Relaxed structures from a DFT study of gaseous AlH3(PMe3); name: trihydrido(trimethylphosphine)aluminium

They can include metastable forms and fragments. An ion may have rearranged or come apart. Learned potentials proposed many of the starting structures.

The neutral form of AlH3(PMe3) (1 Al, 3 C, 12 H and 1 P atoms, singlet), relaxed in ωB97X-D3(BJ):
17
pbc="F F F"
Al -0.47 -0.189 -2.352
H -0.509 -1.789 -2.492
H -1.873 0.59 -2.411
H 0.818 0.57 -2.94
C -1.251 -0.757 1.095
P 0.004 0.001 0.024
C 1.564 -0.775 0.53
C 0.133 1.712 0.617
H -1.336 -1.825 0.846
H -2.223 -0.282 0.9
H -0.995 -0.647 2.159
H 1.534 -1.843 0.27
H 2.392 -0.311 -0.026
H 1.741 -0.665 1.611
H 0.933 2.224 0.062
H 0.35 1.753 1.695
H -0.813 2.235 0.413

The cation of AlH3(PMe3) (1 Al, 3 C, 12 H and 1 P atoms, charge +1, doublet), relaxed in ωB97X-D3(BJ):
17
pbc="F F F"
Al -0.816 -0.646 -2.135
H 1.175 0.104 -2.876
H -1.739 0.523 -2.667
H 0.808 0.784 -2.86
C -1.409 -0.768 1.256
P -0.127 -0.177 0.128
C 1.406 -1.014 0.583
C 0.102 1.583 0.465
H -1.551 -1.851 1.13
H -2.359 -0.255 1.048
H -1.112 -0.564 2.295
H 1.296 -2.098 0.439
H 2.233 -0.655 -0.047
H 1.646 -0.811 1.637
H 0.917 1.984 -0.155
H 0.354 1.731 1.526
H -0.823 2.13 0.232

The anion of AlH3(PMe3) (1 Al, 3 C, 12 H and 1 P atoms, charge -1, doublet), relaxed in ωB97X-D3(BJ):
17
pbc="F F F"
Al -2.62 -1.648 0.412
H -2.258 -0.115 0.865
H -4.222 -1.838 0.154
H -1.731 -2.058 -0.901
C 0.675 1.561 1.119
P 1.66 0.777 -0.222
C 1.547 -0.982 0.299
C 0.407 0.784 -1.567
H -0.304 1.07 1.238
H 1.232 1.499 2.067
H 0.521 2.627 0.887
H 2.138 -1.131 1.217
H 1.971 -1.626 -0.487
H 0.506 -1.291 0.483
H 0.794 0.222 -2.432
H 0.223 1.821 -1.89
H -0.541 0.326 -1.242

The neutral form of AlH2(PMe3) (1 Al, 3 C, 11 H and 1 P atoms, doublet), relaxed in ωB97X-D3(BJ):
16
pbc="F F F"
Al -1.408 1.02 -1.892
H -1.482 2.535 -1.355
H -0.436 0.69 -3.131
C 1.521 0.687 0.183
P -0.146 0.013 -0.1
C 0.138 -1.767 -0.321
C -0.952 0.15 1.521
H 2.029 0.176 1.016
H 1.439 1.761 0.406
H 2.114 0.573 -0.735
H 0.719 -2.188 0.513
H 0.68 -1.929 -1.264
H -0.831 -2.282 -0.39
H -0.344 -0.315 2.313
H -1.105 1.214 1.755
H -1.936 -0.337 1.479

The cation of AlH2(PMe3) (1 Al, 3 C, 11 H and 1 P atoms, charge +1, singlet), relaxed in ωB97X-D3(BJ):
16
pbc="F F F"
Al 2.056 -0.16 -1.32
H 3.249 0.54 -0.586
H 1.896 -0.921 -2.679
C -0.414 1.712 0.258
P 0.028 -0.014 -0.041
C -1.374 -0.807 -0.852
C 0.238 -0.791 1.577
H 0.406 2.225 0.781
H -0.61 2.226 -0.694
H -1.321 1.757 0.88
H -2.273 -0.711 -0.225
H -1.559 -0.333 -1.826
H -1.158 -1.873 -1.014
H -0.687 -0.677 2.163
H 1.067 -0.313 2.118
H 0.456 -1.862 1.46

The anion of AlH2(PMe3) (1 Al, 3 C, 11 H and 1 P atoms, charge -1, singlet), relaxed in ωB97X-D3(BJ):
16
pbc="F F F"
Al -1.361 -2.065 -1.137
H -2.562 -1.501 -0.082
H -1.529 -0.858 -2.32
C -0.809 1.381 0.053
P -0.067 -0.292 -0.091
C 1.516 0.114 -0.919
C 0.491 -0.554 1.637
H -0.132 2.118 0.52
H -1.733 1.293 0.644
H -1.091 1.713 -0.956
H 2.155 -0.781 -0.918
H 2.047 0.952 -0.437
H 1.297 0.371 -1.967
H 1.111 -1.463 1.673
H 1.062 0.301 2.036
H -0.396 -0.728 2.265
